Relaxed structures from a DFT study of N on O's site in amorphous In-Ga oxide (In:Ga = 1:1)

They can include metastable forms and reference structures, such as a clean host or a free molecule. Learned potentials proposed many of the starting structures, and made any amorphous part.

A periodic cell (Ga36In36NO107, charge -1), relaxed in HSE06:
180
Lattice="13.1634 0 0 0 13.1634 0 0 0 13.1634" pbc="T T T"
In 8.652 6.794 0.153
O 11.744 3.154 0.372
O 11.824 10.771 0.357
In 0.698 10.115 0.467
Ga 8.523 12.186 0.5
Ga 2.113 0.445 0.588
O 7.463 5.165 0.624
O 2.587 9.174 0.669
O 6.688 12.617 0.787
O 10.276 5.542 0.855
O 10.341 8.145 0.854
O 10.145 0.097 1.044
O 1.514 12.005 1.088
O 3.858 0.773 1.204
O 1.091 1.857 1.192
O 6.135 2.674 1.233
O 9.298 2.822 1.404
Ga 5.518 5.423 1.484
In 2.754 7.315 1.677
Ga 5.929 8.58 1.682
In 4.838 12.028 1.697
Ga 4.418 2.432 1.815
O 3.967 4.253 1.829
Ga 10.811 3.817 1.919
O 4.82 7.134 1.897
O 7.611 7.762 1.881
O 9.107 11.108 1.875
Ga 11.107 6.781 2.112
In 11.238 11.592 2.241
Ga 9.734 1.108 2.523
In 9.069 9.223 2.504
O 5.656 10.206 2.509
O 1.773 5.719 2.591
O 0.334 10.183 2.62
In 7.62 3.348 2.72
O 11.828 5.123 2.779
O 7.979 1.241 2.915
O 12.802 12.76 2.884
O 6.583 5.212 3.033
Ga 1.276 11.827 2.986
In 0.159 1.589 3.064
O 11.191 2.257 3.075
O 3.204 11.461 3.073
Ga 2.684 4.18 3.23
O 12.614 7.49 3.206
O 9.759 7.363 3.369
Ga 0.218 5.728 3.538
Ga 8.038 6.31 3.489
O 2.444 8.358 3.535
O 3.899 2.314 3.566
O 1.044 3.398 3.707
O 9.146 4.756 3.749
O 10.669 10.096 3.812
Ga 0.658 8.912 3.91
O 5.49 12.653 3.854
O 10.246 12.975 3.913
O 7.667 9.512 4.113
Ga 3.24 9.951 4.111
O 1.747 0.214 4.237
Ga 6.297 10.834 4.218
In 3.755 0.372 4.633
O 6.606 2.8 4.591
In 7.165 0.686 4.698
O 3.569 4.631 4.785
In 10.975 8.276 4.969
O 1.638 10.372 4.981
In 10.83 1.499 5.128
Ga 4.876 3.324 5.063
O 4.786 9.917 5.135
O 12.822 1.506 5.215
O 7.604 7.034 5.186
In 9.615 11.409 5.2
O 7.587 11.843 5.196
O 0.645 5.502 5.314
Ga 9.949 4.966 5.463
O 12.925 8.629 5.616
O 8.937 1.739 5.709
Ga 8.018 8.758 5.734
In 0.341 3.454 5.787
O 11.158 3.587 5.933
O 11.031 6.424 5.926
Ga 1.078 0.385 6.03
O 4.493 1.774 6.009
O 4.891 6.907 6.187
O 9.647 9.427 6.248
In 3.006 5.824 6.349
O 5.718 4.386 6.526
O 8.423 4.917 6.521
Ga 6.717 5.992 6.469
Ga 4.993 8.664 6.506
O 13.083 12.274 6.616
In 7.453 3.109 6.739
In 0.477 10.276 6.725
O 6.996 0.961 6.827
O 1.511 2.035 6.83
O 2.905 12.824 6.776
O 10.121 12.718 6.908
In 12.968 6.592 6.983
O 6.757 9.102 6.999
Ga 8.886 0.83 7.489
N 1.795 7.003 7.523
In 3.383 1.762 7.71
O 3.215 4.177 7.833
O 13.088 4.308 7.79
O 4.192 9.288 8.033
O 5.578 11.577 8.032
In 11.187 3.405 8.075
In 3.389 11.27 8.125
Ga 6.261 0.078 8.235
O 9.241 2.56 8.197
O 12.008 10.306 8.242
O 6.573 6.321 8.309
In 11.805 12.519 8.254
Ga 6.671 10.176 8.524
O 1.55 10.302 8.477
O 11.748 1.487 8.684
In 5.048 4.904 8.662
O 12.223 7.505 8.743
O 5.045 1.202 8.949
O 6.78 3.412 8.864
O 9.416 7.812 9.041
In 10.181 9.756 9.042
O 7.911 0.309 9.054
In 1.379 3.671 9.142
O 10.393 4.944 9.247
O 8.304 10.571 9.176
Ga 2.13 6.72 9.307
Ga 10.808 6.707 9.544
O 2.441 1.946 9.559
O 4.021 6.689 9.702
Ga 4.44 8.463 9.701
In 0.146 9.317 9.767
O 0.205 12.887 9.757
In 8.645 3.735 9.876
In 7.642 7.18 9.873
O 6.275 8.867 9.858
O 10.528 11.895 9.928
O 3.308 12.172 10.028
Ga 5.779 2.425 10.135
Ga 12.556 1.3 10.343
O 4.573 3.8 10.408
O 1.864 5.224 10.374
O 1.227 7.767 10.565
In 8.509 12.264 10.566
Ga 1.607 12.228 10.726
O 0.068 2.917 10.781
O 7.791 5.374 10.899
O 3.671 9.524 10.894
O 11.397 9.469 10.923
O 6.321 11.619 10.855
Ga 3.138 1.827 11.233
Ga 4.687 12.298 11.284
O 9.969 3.289 11.414
O 10.844 6.771 11.443
O 6.981 2.824 11.546
O 0.642 10.82 11.455
O 4.884 1.047 11.56
In 11.714 11.612 11.646
O 11.689 0.565 11.794
In 3.443 5.025 11.774
O 8.049 8.008 11.797
In 7.021 9.81 11.76
O 2.019 0.471 11.912
Ga 0.884 6.82 12.14
O 8.483 0.52 12.236
Ga 6.77 4.559 12.204
In 11.159 4.805 12.157
O 8.7 10.974 12.234
O 2.683 3.156 12.411
Ga 11.326 8.368 12.423
O 13.146 5.253 12.518
Ga 3.862 9.692 12.655
In 10.226 1.721 12.76
In 0.612 3.249 12.831
O 5.203 5.313 12.758
O 2.499 6.487 12.927
O 4.124 11.534 12.877
In 6.625 1.27 12.964
O 13.06 8.149 13.029
O 5.598 9.113 13.103
